Relaxed surfaces of Zr3C7Ta6SnPb (P3m1)

Miller indices refer to the conventional cell with roughly a = 3.2 Å, c = 27.2 Å. A slab's termination, or an adsorbate's site, needn't be the most stable one. Unless it was free, the lattice is the bulk crystal's, which may come from another functional.

A (0001) slab (7 C, 1 Pb, 1 Sn, 6 Ta and 3 Zr atoms), relaxed in r2SCAN with the first 11 atoms held:
18
Lattice="3.2216 0 0 -1.6108 2.79 0 0 0 40.0803" pbc="T T F"
Ta 0 1.86 12.601
C 0 0 13.877
Zr 1.611 0.93 15.151
Sn 0 1.86 17.614
Ta 1.611 0.93 19.945
C 0 0 21.088
Ta 0 1.86 22.348
C 1.611 0.93 23.637
Ta 0 0 24.949
C 0 1.86 26.192
Ta 1.611 0.93 27.435
Pb 0 1.86 7.318
Zr 0 0 10.061
C 1.611 0.93 11.31
C 0 0 28.719
Ta 0 1.86 30.035
C 1.611 0.93 31.269
Zr 0 0 32.555

A (01-13) slab (28 C, 4 Pb, 4 Sn, 24 Ta and 12 Zr atoms), relaxed in r2SCAN with the first 41 atoms held:
72
Lattice="3.2216 0 0 -1.6108 28.8782 0 0 0 29.6503" pbc="T T F"
Zr 1.611 6.253 11.774
Ta 0 21.854 11.908
C 0 15.184 11.985
C 1.611 23.299 12.443
Ta 1.611 16.709 12.495
Sn 1.611 9.15 12.84
C 1.611 2.591 12.883
C 0 5.304 13.034
C 0 18.169 13.024
Zr 0 24.821 12.953
Ta 0 11.651 13.055
Pb 1.611 27.539 13.102
C 1.611 13.013 13.614
Ta 1.611 19.628 13.554
Zr 0 1.651 14.14
Ta 0 14.489 14.139
C 0 21.139 14.068
Ta 1.611 4.352 14.294
Zr 0 7.062 14.444
Ta 1.611 22.663 14.579
C 1.611 15.993 14.655
C 0 24.107 15.113
Ta 0 17.518 15.165
Sn 0 9.959 15.511
C 0 3.4 15.553
Zr 1.611 25.63 15.623
C 1.611 6.113 15.704
Ta 1.611 12.459 15.725
C 1.611 18.977 15.695
Pb 0 28.348 15.772
Ta 0 20.436 16.225
C 0 13.822 16.284
C 1.611 21.947 16.739
Zr 1.611 2.46 16.81
Ta 1.611 15.297 16.809
Ta 0 5.16 16.964
Zr 1.611 7.871 17.115
Ta 0 23.471 17.249
C 0 16.801 17.325
Ta 1.611 18.326 17.835
C 1.611 24.916 17.783
Sn 1.611 7.635 7.384
Ta 0 10.159 8.05
C 1.611 11.534 8.274
Ta 0 12.971 9.033
Zr 0 5.402 9.185
C 1.611 14.485 9.356
Ta 0 15.896 10.023
Sn 0 8.271 10.121
C 1.611 4.369 10.339
C 1.611 17.426 10.361
Ta 1.611 10.844 10.468
C 0 12.263 10.991
Ta 0 18.856 11.048
C 1.611 20.406 11.342
Ta 1.611 13.702 11.555
Ta 0 3.649 11.733
C 1.611 4.204 18.229
Zr 0 26.48 18.35
C 0 6.982 18.374
C 0 19.729 18.425
Pb 0 0.323 18.734
Ta 1.611 21.297 18.714
C 0 22.68 19.408
Ta 1.611 5.879 19.486
Zr 0 3.213 19.582
Ta 1.611 24.203 19.757
C 0 25.582 20.559
C 0 5.208 20.89
Zr 1.611 27.028 21.002
Pb 1.611 1.108 21.773
Zr 1.611 4.232 22.01

A (01-12) slab (28 C, 4 Pb, 4 Sn, 24 Ta and 12 Zr atoms), relaxed in r2SCAN with the first 44 atoms held:
72
Lattice="3.2216 0 0 0 28.1963 0 0 0 30.6756" pbc="T T F"
Ta 0 18.538 11.938
Ta 1.611 13.367 12.033
C 1.611 2.194 12.391
C 1.611 19.993 12.593
C 0 14.815 12.689
C 0 4.88 12.798
Sn 1.611 8.727 12.97
Ta 0 21.462 13.245
Ta 1.611 16.285 13.341
Ta 0 11.196 13.42
Zr 0 1.139 13.553
C 1.611 22.85 13.913
Ta 1.611 3.813 13.962
C 0 17.688 14.007
C 1.611 12.5 14.105
Zr 0 6.497 14.369
Zr 0 24.317 14.566
Ta 1.611 19.09 14.673
Ta 0 13.919 14.768
Pb 1.611 27.009 14.971
C 0 2.746 15.126
C 0 20.546 15.327
C 1.611 15.367 15.424
C 1.611 5.432 15.532
Sn 0 9.279 15.704
Ta 1.611 22.014 15.98
Ta 0 16.837 16.076
Ta 1.611 11.748 16.155
Zr 1.611 1.691 16.288
C 0 23.402 16.648
Ta 0 4.365 16.697
C 1.611 18.24 16.742
C 0 13.052 16.84
Zr 1.611 7.049 17.103
Zr 1.611 24.869 17.301
Ta 0 19.642 17.407
Ta 1.611 14.471 17.503
Pb 0 27.561 17.706
C 1.611 3.298 17.861
C 1.611 21.098 18.062
C 0 15.919 18.159
C 0 5.984 18.267
Ta 0 22.567 18.714
Ta 1.611 17.389 18.811
Sn 1.611 7.73 7.365
Ta 0 10.179 8.248
C 1.611 11.517 8.612
Zr 0 5.361 8.971
Ta 0 12.879 9.503
C 1.611 4.234 10.033
C 1.611 14.35 9.963
Sn 0 8.13 10.15
Ta 1.611 10.632 10.741
Ta 0 15.685 10.785
C 1.611 17.19 11.214
Ta 0 3.383 11.346
C 0 11.979 11.399
Zr 1.611 6.012 11.62
Zr 0 2.16 19.06
Ta 1.611 4.795 19.314
C 1.611 23.949 19.385
C 0 18.731 19.532
Ta 1.611 20.262 19.967
Zr 0 25.447 20.072
C 0 3.959 20.632
Pb 1.611 28.119 20.686
C 0 21.575 20.789
Ta 1.611 23.063 21.286
Zr 1.611 2.841 21.694
C 0 24.368 22.191
Zr 1.611 25.79 22.761
Pb 0 0.486 23.518

A (0001) slab (7 C, 1 Pb, 1 Sn, 6 Ta and 3 Zr atoms), relaxed in r2SCAN with the first 11 atoms held:
18
Lattice="3.2216 0 0 -1.6108 2.79 0 0 0 40.0777" pbc="T T F"
Zr 1.611 0.93 12.59
Sn 0 1.86 15.054
Ta 1.611 0.93 17.384
C 0 0 18.527
Ta 0 1.86 19.787
C 1.611 0.93 21.076
Ta 0 0 22.388
C 0 1.86 23.631
Ta 1.611 0.93 24.874
C 0 0 26.172
Ta 0 1.86 27.482
Zr 0 0 7.534
C 1.611 0.93 8.764
Ta 0 1.86 10.054
C 0 0 11.33
C 1.611 0.93 28.72
Zr 0 0 30.018
Pb 0 1.86 32.754

A (10-13) slab (28 C, 4 Pb, 4 Sn, 24 Ta and 12 Zr atoms), relaxed in r2SCAN with the first 30 atoms held:
72
Lattice="3.2216 0 0 1.6108 28.8782 0 0 0 27.8927" pbc="T T F"
Sn 1.611 5.377 11.605
C 3.222 8.97 11.721
Zr 3.222 2.749 11.781
C 1.611 1.261 12.302
Zr 1.611 20.778 12.382
Ta 3.222 18.08 12.537
Ta 1.611 15.315 12.671
Ta 3.222 12.666 12.84
Ta 1.611 28.648 12.822
Ta 1.611 9.906 12.976
Ta 3.222 7.338 13.17
C 3.222 27.157 13.342
C 1.611 18.986 13.783
C 3.222 16.287 13.937
Zr 1.611 25.678 13.866
Pb 3.222 22.957 14.014
C 1.611 13.586 14.091
C 3.222 10.871 14.24
Sn 3.222 4.568 14.275
C 1.611 8.162 14.392
Zr 1.611 1.941 14.451
C 3.222 0.452 14.972
Zr 3.222 19.97 15.052
Ta 1.611 17.272 15.207
Ta 3.222 14.506 15.341
Ta 1.611 11.857 15.511
Ta 3.222 27.839 15.492
Ta 3.222 9.098 15.647
Ta 1.611 6.529 15.841
C 1.611 26.348 16.012
Ta 3.222 14.151 7.827
Ta 1.611 11.495 7.906
Ta 3.222 8.943 8.022
Sn 3.222 6.184 8.37
C 1.611 15.186 8.743
C 3.222 12.421 8.995
Zr 1.611 3.529 9.189
C 1.611 9.723 9.154
C 3.222 2.022 9.528
Ta 3.222 16.012 10.082
Ta 1.611 18.745 10.126
Ta 1.611 13.384 10.249
Ta 1.611 0.672 10.263
Ta 3.222 10.698 10.383
Ta 1.611 8.047 10.563
C 1.611 27.998 10.576
C 3.222 19.794 11.046
Pb 1.611 23.782 11.066
Zr 3.222 26.593 11.118
C 1.611 17.08 11.299
C 3.222 14.379 11.469
C 1.611 11.666 11.635
C 3.222 18.195 16.474
Zr 3.222 24.772 16.548
C 1.611 10.095 16.555
C 3.222 12.817 16.64
C 1.611 15.481 16.588
C 3.222 7.279 16.766
Pb 1.611 22.054 16.948
Sn 1.611 3.752 17.136
Zr 3.222 1.039 17.183
C 3.222 28.49 17.721
Zr 1.611 19.179 17.758
Ta 1.611 13.868 17.909
Ta 3.222 16.411 17.94
Ta 1.611 26.941 18.026
C 3.222 25.589 18.799
C 3.222 14.588 18.963
C 1.611 17.374 19.193
Zr 1.611 24.127 19.213
Pb 3.222 21.263 20.059
Zr 3.222 18.237 20.339
